Relaxed structures from a DFT study of the reaction O-H* + (O)2Zr(NMe2)2* → (O)3Zr(NMe2)* + HNMe2 (later ligand exchange; following O-H* + Zr(NMe2)4 → O-Zr(NMe2)3* + HNMe2 and then O-H* + O-Zr(NMe2)3* → (O)2Zr(NMe2)2* + HNMe2; the grafted Zr is bonded to four O of the surface) on hydroxylated monoclinic ZrO2(-111), with 4.5 bridging OH per nm²

They can include metastable forms and reference structures, such as a clean host or a free molecule. Learned potentials proposed many of the starting structures, and made any amorphous part.

A slab (C4H22N2O78Zr37), relaxed in r2SCAN+rVV10 with the first 45 atoms held:
143
Lattice="11.9703 0 0 -4.9808 11.1149 0 0 0 27.5" pbc="T T F"
H 0.136 2.003 6.001
H 6.455 5.707 6.001
H 0.808 9.414 6
H 7.439 2.71 6.131
H 1.79 6.416 6.131
H -3.862 10.115 6.135
O -0.314 2.757 6.399
O 6.005 6.461 6.4
O 0.357 10.167 6.4
O 7.946 3.331 6.665
O 2.297 7.037 6.664
O -3.355 10.739 6.665
O 10.665 0.424 7.316
O 5.014 4.129 7.315
O -0.636 7.834 7.316
O 4.15 0.677 7.63
O 8.146 0.699 7.563
Zr 9.684 2.355 7.648
O -1.501 4.382 7.631
O 2.496 4.404 7.561
Zr 4.033 6.059 7.648
O -3.154 8.109 7.562
O 4.819 8.087 7.63
Zr -1.617 9.764 7.648
Zr 3.741 2.632 8.046
Zr -1.91 6.337 8.046
Zr 4.411 10.042 8.046
Zr 6.226 0.108 8.101
Zr 0.575 3.813 8.1
Zr 6.894 7.518 8.101
O 1.75 2.014 8.175
O 8.07 5.719 8.178
O 2.42 9.424 8.178
Zr 0.501 0.4 8.405
Zr 6.821 4.106 8.405
Zr 1.17 7.811 8.405
O 5.89 2.14 8.743
O 0.24 5.845 8.743
O 6.559 9.55 8.743
O -0.659 2.231 9.026
O 5.661 5.936 9.027
O 0.01 9.641 9.027
O 8.57 3.07 9.241
O 2.919 6.775 9.241
O -2.731 10.48 9.24
O 3.814 3.024 9.971
O -1.86 6.696 9.993
O 4.459 10.438 9.999
O 6.687 0.178 10.312
O 1.022 3.917 10.303
O 7.354 7.594 10.33
O 6.568 4.01 10.541
O 0.914 7.728 10.541
O 0.241 0.318 10.553
Zr -0.11 5.739 10.83
Zr 5.578 2.013 10.851
Zr 6.204 9.468 10.888
O 4.247 0.477 11.023
O 4.922 7.871 11.005
O -1.41 4.165 11.064
Zr 6.051 6.02 11.116
Zr -0.27 2.339 11.176
Zr 0.399 9.749 11.157
Zr 8.622 3.506 11.29
Zr 2.978 7.323 11.273
Zr -2.676 10.965 11.253
O 4.084 5.467 11.415
O -1.575 9.13 11.387
O 9.765 1.715 11.475
Zr 2.799 3.875 11.521
Zr 8.447 0.107 11.649
Zr -2.881 7.573 11.587
O 1.812 1.892 11.835
O 8.114 5.538 11.892
O 2.417 9.31 11.926
O 7.307 1.952 12.086
O 1.645 5.719 12.09
O -4.002 9.407 12.113
O 4.565 2.988 12.408
O -1.084 6.624 12.454
O 5.174 10.245 12.491
O -0.161 2.847 13.189
O 6.087 6.439 13.158
O 0.355 10.185 13.172
O 3.353 7.364 13.42
O -2.349 11.079 13.387
O 8.906 3.623 13.54
O 2.498 3.784 13.634
O -3.258 7.444 13.675
O 8.173 0.041 13.83
Zr 1.56 1.776 13.983
Zr 7.866 5.449 14.024
O 0.231 0.209 14.235
Zr 2.085 5.789 14.157
Zr 1.972 9.333 14.206
Zr -3.562 9.508 14.293
O 5.626 1.505 14.445
Zr 7.612 2.051 14.417
Zr 4.539 3.291 14.371
Zr -1.068 6.998 14.391
O 0.957 7.558 14.416
O 6.52 3.925 14.451
Zr 5.303 10.767 14.569
Zr 5.068 7.22 14.661
Zr -1.213 3.646 14.822
O 0.225 5.209 14.846
O -1.541 8.914 14.776
O 6.419 8.902 14.764
Zr -0.685 10.969 14.838
O 9.868 1.729 14.995
O 3.936 5.429 15.093
O -2.31 5.483 15.09
O 3.279 1.843 15.166
O 3.775 8.828 15.419
O 0.536 2.55 15.694
O 6.732 6.309 15.734
O 0.944 10.134 15.668
O -2.719 10.565 16.003
H 4.046 9.388 16.195
H 1.093 3.076 16.274
H 7.221 6.915 16.3
H 1.795 0.191 16.405
O 7.618 1.921 16.396
O 4.934 10.764 16.566
H 8.334 4.339 17.044
Zr 9.348 1.47 17.162
N 10.303 3.522 17.158
H -2.41 5.463 17.643
C 9.235 4.415 17.654
H 0.089 4.587 17.758
C -0.51 3.71 18.046
H 0.141 2.834 18.055
H 7.669 0.123 18.352
H 8.962 4.151 18.684
H -0.842 3.876 19.075
N 9.225 1.294 19.218
C 8.109 0.368 19.335
H 3.43 10.524 19.784
H 7.283 0.786 19.928
H 10.673 2.23 20.4
C 9.793 1.595 20.503
H 10.104 0.682 21.034
H 9.077 2.115 21.16

A slab (C2H15NO78Zr37), relaxed in r2SCAN+rVV10 with the first 45 atoms held:
133
Lattice="11.9703 0 0 -4.9808 11.1149 0 0 0 27.5" pbc="T T F"
H 0.136 2.003 6.001
H 6.455 5.707 6.001
H 0.808 9.414 6
H 7.439 2.71 6.131
H 1.79 6.416 6.131
H -3.862 10.115 6.135
O -0.314 2.757 6.399
O 6.005 6.461 6.4
O 0.357 10.167 6.4
O 7.946 3.331 6.665
O 2.297 7.037 6.664
O -3.355 10.739 6.665
O 10.665 0.424 7.316
O 5.014 4.129 7.315
O -0.636 7.834 7.316
O 4.15 0.677 7.63
O 8.146 0.699 7.563
Zr 9.684 2.355 7.648
O -1.501 4.382 7.631
O 2.496 4.404 7.561
Zr 4.033 6.059 7.648
O -3.154 8.109 7.562
O 4.819 8.087 7.63
Zr -1.617 9.764 7.648
Zr 3.741 2.632 8.046
Zr -1.91 6.337 8.046
Zr 4.411 10.042 8.046
Zr 6.226 0.108 8.101
Zr 0.575 3.813 8.1
Zr 6.894 7.518 8.101
O 1.75 2.014 8.175
O 8.07 5.719 8.178
O 2.42 9.424 8.178
Zr 0.501 0.4 8.405
Zr 6.821 4.106 8.405
Zr 1.17 7.811 8.405
O 5.89 2.14 8.743
O 0.24 5.845 8.743
O 6.559 9.55 8.743
O -0.659 2.231 9.026
O 5.661 5.936 9.027
O 0.01 9.641 9.027
O 8.57 3.07 9.241
O 2.919 6.775 9.241
O -2.731 10.48 9.24
O 3.801 3.004 9.992
O -1.851 6.736 9.993
O 4.471 10.443 9.982
O 6.686 0.196 10.316
O 1.038 3.904 10.31
O 7.349 7.6 10.329
O 0.24 0.318 10.541
O 6.573 4.021 10.549
O 0.91 7.726 10.545
Zr 5.557 2.024 10.835
Zr -0.093 5.746 10.854
Zr 6.205 9.455 10.898
O 4.241 0.469 11.024
O -1.406 4.181 10.976
O 4.907 7.865 11.017
Zr -0.268 2.33 11.129
Zr 0.397 9.756 11.144
Zr 6.042 6.048 11.169
Zr 8.636 3.586 11.254
Zr 2.968 7.252 11.26
Zr -2.69 10.956 11.265
O 4.085 5.426 11.402
O -1.547 9.141 11.437
O 9.756 1.752 11.463
Zr 8.49 0.124 11.603
Zr 2.779 3.866 11.587
Zr -2.882 7.577 11.599
O 1.785 1.872 11.865
O 8.101 5.598 11.894
O 2.438 9.288 11.888
O 7.311 1.987 12.1
O 1.644 5.69 12.112
O -3.997 9.405 12.095
O 4.582 2.91 12.459
O -1.119 6.587 12.474
O 5.17 10.276 12.461
O -0.188 2.929 13.128
O 6.082 6.481 13.201
O 0.455 10.284 13.176
O 8.966 3.712 13.4
O 3.319 7.342 13.386
O -2.352 11.066 13.427
O 8.14 0.066 13.743
O 2.447 3.74 13.688
O -3.192 7.479 13.73
Zr 1.537 1.788 14.015
Zr 2.19 9.168 14.018
O 0.123 0.253 14.126
Zr 7.846 5.507 14.056
Zr 7.706 2.092 14.176
Zr 2.116 5.787 14.334
O 0.907 7.607 14.256
Zr 4.594 3.257 14.41
Zr -1.084 7.006 14.419
Zr -3.628 9.539 14.356
O 6.628 3.879 14.461
Zr 5.175 10.71 14.628
Zr -1.205 3.584 14.691
O 6.419 8.888 14.719
Zr -0.636 10.946 14.724
O 5.835 1.476 14.827
O 0.186 5.239 14.843
O 4.18 5.21 14.783
Zr 4.959 7.257 14.779
O -1.497 8.997 14.91
O 3.341 1.731 15.114
O 9.531 1.878 15.091
O 3.921 9.116 15.116
O -2.33 5.428 15.16
O 0.362 2.459 15.682
O 1.064 9.981 15.749
O 6.697 6.333 15.763
O 2.985 6.816 16.03
O -3.237 10.626 16.068
H 1.596 10.596 16.266
H 7.188 6.886 16.378
H 2.545 7.57 16.441
O 5.669 10.955 16.584
Zr 0.353 0.716 16.828
H 2.593 1.81 17.973
N 0.747 1.194 18.781
C 2.076 1.751 18.942
H 2.05 2.771 19.351
H 2.704 1.137 19.604
H 11.004 0.664 19.852
C 0.024 1.089 20.024
H -0.106 2.071 20.502
H 0.547 0.445 20.747

A slab (C2H15NO78Zr37), relaxed in r2SCAN+rVV10 with the first 45 atoms held:
133
Lattice="11.9703 0 0 -4.9808 11.1149 0 0 0 27.5" pbc="T T F"
H 0.136 2.003 6.001
H 6.455 5.707 6.001
H 0.808 9.414 6
H 7.439 2.71 6.131
H 1.79 6.416 6.131
H -3.862 10.115 6.135
O -0.314 2.757 6.399
O 6.005 6.461 6.4
O 0.357 10.167 6.4
O 7.946 3.331 6.665
O 2.297 7.037 6.664
O -3.355 10.739 6.665
O 10.665 0.424 7.316
O 5.014 4.129 7.315
O -0.636 7.834 7.316
O 4.15 0.677 7.63
O 8.146 0.699 7.563
Zr 9.684 2.355 7.648
O -1.501 4.382 7.631
O 2.496 4.404 7.561
Zr 4.033 6.059 7.648
O -3.154 8.109 7.562
O 4.819 8.087 7.63
Zr -1.617 9.764 7.648
Zr 3.741 2.632 8.046
Zr -1.91 6.337 8.046
Zr 4.411 10.042 8.046
Zr 6.226 0.108 8.101
Zr 0.575 3.813 8.1
Zr 6.894 7.518 8.101
O 1.75 2.014 8.175
O 8.07 5.719 8.178
O 2.42 9.424 8.178
Zr 0.501 0.4 8.405
Zr 6.821 4.106 8.405
Zr 1.17 7.811 8.405
O 5.89 2.14 8.743
O 0.24 5.845 8.743
O 6.559 9.55 8.743
O -0.659 2.231 9.026
O 5.661 5.936 9.027
O 0.01 9.641 9.027
O 8.57 3.07 9.241
O 2.919 6.775 9.241
O -2.731 10.48 9.24
O 3.801 3.001 9.993
O -1.852 6.739 9.993
O 4.467 10.44 9.982
O 6.685 0.197 10.315
O 1.039 3.903 10.31
O 7.348 7.596 10.326
O 0.241 0.32 10.54
O 0.911 7.726 10.544
O 6.572 4.02 10.55
Zr 5.557 2.021 10.838
Zr -0.095 5.748 10.854
Zr 6.207 9.456 10.899
O 4.239 0.468 11.033
O -1.406 4.183 10.977
O 4.91 7.866 11.029
Zr -0.271 2.332 11.124
Zr 0.401 9.754 11.136
Zr 6.046 6.048 11.17
Zr 8.634 3.587 11.253
Zr 2.97 7.25 11.26
Zr -2.691 10.945 11.27
O 4.085 5.424 11.397
O -1.542 9.14 11.441
O 9.753 1.757 11.454
Zr 8.496 0.126 11.608
Zr 2.783 3.868 11.584
Zr -2.884 7.578 11.602
O 1.784 1.868 11.864
O 8.102 5.601 11.895
O 2.446 9.285 11.884
O 7.31 1.984 12.102
O 1.644 5.688 12.11
O -3.998 9.4 12.085
O 4.577 2.904 12.467
O -1.12 6.587 12.476
O 5.191 10.305 12.459
O -0.201 2.909 13.13
O 6.078 6.46 13.204
O 0.469 10.288 13.163
O 8.959 3.711 13.396
O 3.32 7.335 13.386
O -2.373 11.053 13.453
O 8.143 0.062 13.749
O 2.443 3.738 13.687
O -3.191 7.473 13.739
Zr 1.533 1.802 13.997
Zr 2.195 9.16 14.014
Zr 7.841 5.501 14.059
O 0.153 0.253 14.232
Zr 7.705 2.092 14.181
O 0.907 7.603 14.248
Zr 2.111 5.783 14.336
Zr 4.583 3.246 14.421
Zr -1.085 7.004 14.421
Zr -3.63 9.518 14.401
O 6.62 3.871 14.47
Zr 5.168 10.683 14.649
Zr -1.217 3.581 14.698
O 6.386 8.87 14.681
Zr -0.612 10.942 14.703
O 5.824 1.471 14.824
O 0.183 5.238 14.842
O 4.176 5.197 14.788
Zr 4.955 7.246 14.781
O -1.476 9.004 14.907
O 3.314 1.706 15.127
O 9.515 1.903 15.11
O 3.904 9.099 15.128
O -2.332 5.423 15.162
O 0.357 2.468 15.694
O 1.071 9.976 15.741
O 6.697 6.332 15.764
O 2.976 6.804 16.03
O -3.368 10.389 16.203
H 1.607 10.572 16.274
H 7.186 6.87 16.394
H 2.54 7.558 16.442
O 5.639 10.948 16.573
Zr 0.358 0.698 16.787
H 0.538 3.233 18.675
N 0.684 1.144 18.766
H -4.104 10.208 19.181
C 0.674 2.437 19.411
C 0.867 0.057 19.703
H 1.618 2.634 19.941
H 1.82 0.142 20.245
H -0.137 2.519 20.151
H 0.061 0.019 20.452

A slab (C2H15NO78Zr37), relaxed in r2SCAN+rVV10 with the first 45 atoms held:
133
Lattice="11.9703 0 0 -4.9808 11.1149 0 0 0 27.5" pbc="T T F"
H 0.136 2.003 6.001
H 6.455 5.707 6.001
H 0.808 9.414 6
H 7.439 2.71 6.131
H 1.79 6.416 6.131
H -3.862 10.115 6.135
O -0.314 2.757 6.399
O 6.005 6.461 6.4
O 0.357 10.167 6.4
O 7.946 3.331 6.665
O 2.297 7.037 6.664
O -3.355 10.739 6.665
O 10.665 0.424 7.316
O 5.014 4.129 7.315
O -0.636 7.834 7.316
O 4.15 0.677 7.63
O 8.146 0.699 7.563
Zr 9.684 2.355 7.648
O -1.501 4.382 7.631
O 2.496 4.404 7.561
Zr 4.033 6.059 7.648
O -3.154 8.109 7.562
O 4.819 8.087 7.63
Zr -1.617 9.764 7.648
Zr 3.741 2.632 8.046
Zr -1.91 6.337 8.046
Zr 4.411 10.042 8.046
Zr 6.226 0.108 8.101
Zr 0.575 3.813 8.1
Zr 6.894 7.518 8.101
O 1.75 2.014 8.175
O 8.07 5.719 8.178
O 2.42 9.424 8.178
Zr 0.501 0.4 8.405
Zr 6.821 4.106 8.405
Zr 1.17 7.811 8.405
O 5.89 2.14 8.743
O 0.24 5.845 8.743
O 6.559 9.55 8.743
O -0.659 2.231 9.026
O 5.661 5.936 9.027
O 0.01 9.641 9.027
O 8.57 3.07 9.241
O 2.919 6.775 9.241
O -2.731 10.48 9.24
O 3.801 3.004 9.992
O -1.851 6.736 9.993
O 4.471 10.443 9.982
O 6.686 0.196 10.316
O 1.038 3.903 10.31
O 7.349 7.6 10.329
O 0.24 0.318 10.541
O 6.573 4.022 10.549
O 0.91 7.726 10.544
Zr 5.557 2.024 10.836
Zr -0.094 5.746 10.854
Zr 6.206 9.455 10.897
O 4.241 0.469 11.025
O -1.406 4.181 10.976
O 4.907 7.865 11.017
Zr -0.268 2.33 11.129
Zr 0.397 9.755 11.143
Zr 6.043 6.048 11.169
Zr 8.636 3.586 11.254
Zr 2.968 7.252 11.26
Zr -2.69 10.956 11.266
O 4.085 5.426 11.401
O -1.547 9.141 11.438
O 9.756 1.752 11.463
Zr 8.49 0.125 11.603
Zr 2.779 3.866 11.587
Zr -2.882 7.577 11.599
O 1.784 1.872 11.865
O 8.101 5.599 11.895
O 2.438 9.287 11.887
O 7.311 1.988 12.1
O 1.644 5.69 12.112
O -3.997 9.405 12.095
O 4.582 2.91 12.46
O -1.12 6.587 12.474
O 5.171 10.277 12.461
O -0.189 2.928 13.129
O 6.082 6.479 13.202
O 0.456 10.285 13.175
O 8.966 3.711 13.4
O 3.319 7.342 13.386
O -2.353 11.065 13.429
O 8.14 0.066 13.743
O 2.447 3.74 13.688
O -3.192 7.478 13.73
Zr 1.537 1.79 14.016
Zr 2.19 9.167 14.017
O 0.124 0.254 14.132
Zr 7.846 5.506 14.056
Zr 7.707 2.092 14.176
Zr 2.115 5.786 14.334
O 0.907 7.606 14.255
Zr 4.593 3.257 14.411
Zr -1.084 7.005 14.419
Zr -3.628 9.538 14.359
O 6.628 3.878 14.462
Zr 5.174 10.708 14.626
Zr -1.205 3.584 14.692
O 6.417 8.887 14.717
Zr -0.634 10.946 14.722
O 5.834 1.475 14.827
O 0.186 5.239 14.843
O 4.18 5.209 14.784
Zr 4.959 7.256 14.778
O -1.495 8.997 14.909
O 3.34 1.73 15.115
O 9.53 1.879 15.092
O 3.92 9.115 15.115
O -2.33 5.427 15.16
O 0.362 2.459 15.684
O 1.066 9.981 15.748
O 6.697 6.334 15.763
O 2.984 6.818 16.028
O -3.242 10.614 16.075
H 1.6 10.595 16.263
H 7.188 6.886 16.379
H 2.545 7.572 16.438
O 5.664 10.952 16.583
Zr 0.35 0.71 16.825
H 2.6 1.78 18.024
N 0.734 1.168 18.786
C 2.065 1.706 18.982
H 2.041 2.717 19.413
H 2.674 1.072 19.644
H 10.967 0.637 19.818
C -0.013 1.05 20.015
H -0.143 2.026 20.506
H 0.492 0.39 20.736

A slab (C2H15NO78Zr37), relaxed in r2SCAN+rVV10 with the first 45 atoms held:
133
Lattice="11.9703 0 0 -4.9808 11.1149 0 0 0 27.5" pbc="T T F"
H 0.136 2.003 6.001
H 6.455 5.707 6.001
H 0.808 9.414 6
H 7.439 2.71 6.131
H 1.79 6.416 6.131
H -3.862 10.115 6.135
O -0.314 2.757 6.399
O 6.005 6.461 6.4
O 0.357 10.167 6.4
O 7.946 3.331 6.665
O 2.297 7.037 6.664
O -3.355 10.739 6.665
O 10.665 0.424 7.316
O 5.014 4.129 7.315
O -0.636 7.834 7.316
O 4.15 0.677 7.63
O 8.146 0.699 7.563
Zr 9.684 2.355 7.648
O -1.501 4.382 7.631
O 2.496 4.404 7.561
Zr 4.033 6.059 7.648
O -3.154 8.109 7.562
O 4.819 8.087 7.63
Zr -1.617 9.764 7.648
Zr 3.741 2.632 8.046
Zr -1.91 6.337 8.046
Zr 4.411 10.042 8.046
Zr 6.226 0.108 8.101
Zr 0.575 3.813 8.1
Zr 6.894 7.518 8.101
O 1.75 2.014 8.175
O 8.07 5.719 8.178
O 2.42 9.424 8.178
Zr 0.501 0.4 8.405
Zr 6.821 4.106 8.405
Zr 1.17 7.811 8.405
O 5.89 2.14 8.743
O 0.24 5.845 8.743
O 6.559 9.55 8.743
O -0.659 2.231 9.026
O 5.661 5.936 9.027
O 0.01 9.641 9.027
O 8.57 3.07 9.241
O 2.919 6.775 9.241
O -2.731 10.48 9.24
O 3.815 3.006 9.985
O -1.863 6.732 10.002
O 4.466 10.419 9.981
O 6.683 0.192 10.311
O 1.031 3.91 10.311
O 7.351 7.594 10.33
O 0.236 0.311 10.549
O 0.901 7.719 10.537
O 6.582 4.026 10.552
Zr 5.554 2.02 10.831
Zr -0.106 5.754 10.86
Zr 6.224 9.446 10.89
O 4.241 0.462 11.049
O -1.403 4.182 11.003
O 4.916 7.866 11.049
Zr 0.394 9.743 11.124
Zr -0.272 2.338 11.16
Zr 6.053 6.046 11.178
Zr 8.643 3.591 11.264
Zr 2.97 7.244 11.252
Zr -2.698 10.926 11.269
O 9.737 1.751 11.434
O 4.09 5.426 11.385
O -1.551 9.133 11.428
Zr 8.484 0.122 11.577
Zr 2.786 3.877 11.556
Zr -2.89 7.58 11.634
O 1.827 1.861 11.806
O 8.108 5.605 11.917
O 2.436 9.264 11.865
O 7.313 1.986 12.09
O 1.64 5.692 12.103
O -4.013 9.394 12.108
O 4.609 2.917 12.451
O -1.126 6.605 12.496
O 5.2 10.319 12.451
O -0.192 2.823 13.154
O 6.074 6.429 13.22
O 0.434 10.235 13.156
O 8.962 3.719 13.439
O 3.304 7.308 13.384
O -2.427 11.016 13.488
O 2.482 3.741 13.642
O 8.069 0.001 13.692
O -3.191 7.484 13.784
Zr 1.603 1.824 13.934
Zr 2.166 9.123 13.992
Zr 7.732 2.065 14.133
Zr 7.857 5.487 14.084
Zr 2.106 5.761 14.33
O 0.883 7.585 14.275
O 0.111 0.287 14.412
Zr 4.631 3.241 14.405
O 6.65 3.846 14.505
Zr -1.106 6.996 14.451
Zr -3.645 9.535 14.531
Zr 5.074 10.645 14.559
O 6.374 8.857 14.688
Zr -0.589 10.935 14.7
O 5.872 1.441 14.805
O 9.615 1.706 14.846
O 0.176 5.224 14.828
O 4.179 5.178 14.802
Zr 4.951 7.217 14.787
Zr -1.184 3.554 14.863
O -1.523 9.024 15.009
O 3.395 1.692 15.073
O 3.869 9.065 15.112
O -2.329 5.424 15.213
O 0.671 2.543 15.574
O 1.073 9.967 15.739
O 6.687 6.315 15.785
O 2.958 6.773 16.035
H 1.629 10.582 16.23
H 7.17 6.837 16.432
H 2.515 7.535 16.425
O -3.528 10.473 16.354
Zr 0.075 0.813 16.512
O 5.465 10.926 16.551
N -1.27 2.858 17.099
H 8.867 1.838 17.187
H 8.732 3.598 17.492
H 0.424 4.062 17.486
C 9.354 2.699 17.645
H -1.12 4.86 17.844
C -0.582 3.899 17.876
H 9.382 2.522 18.73
H -0.505 3.621 18.938
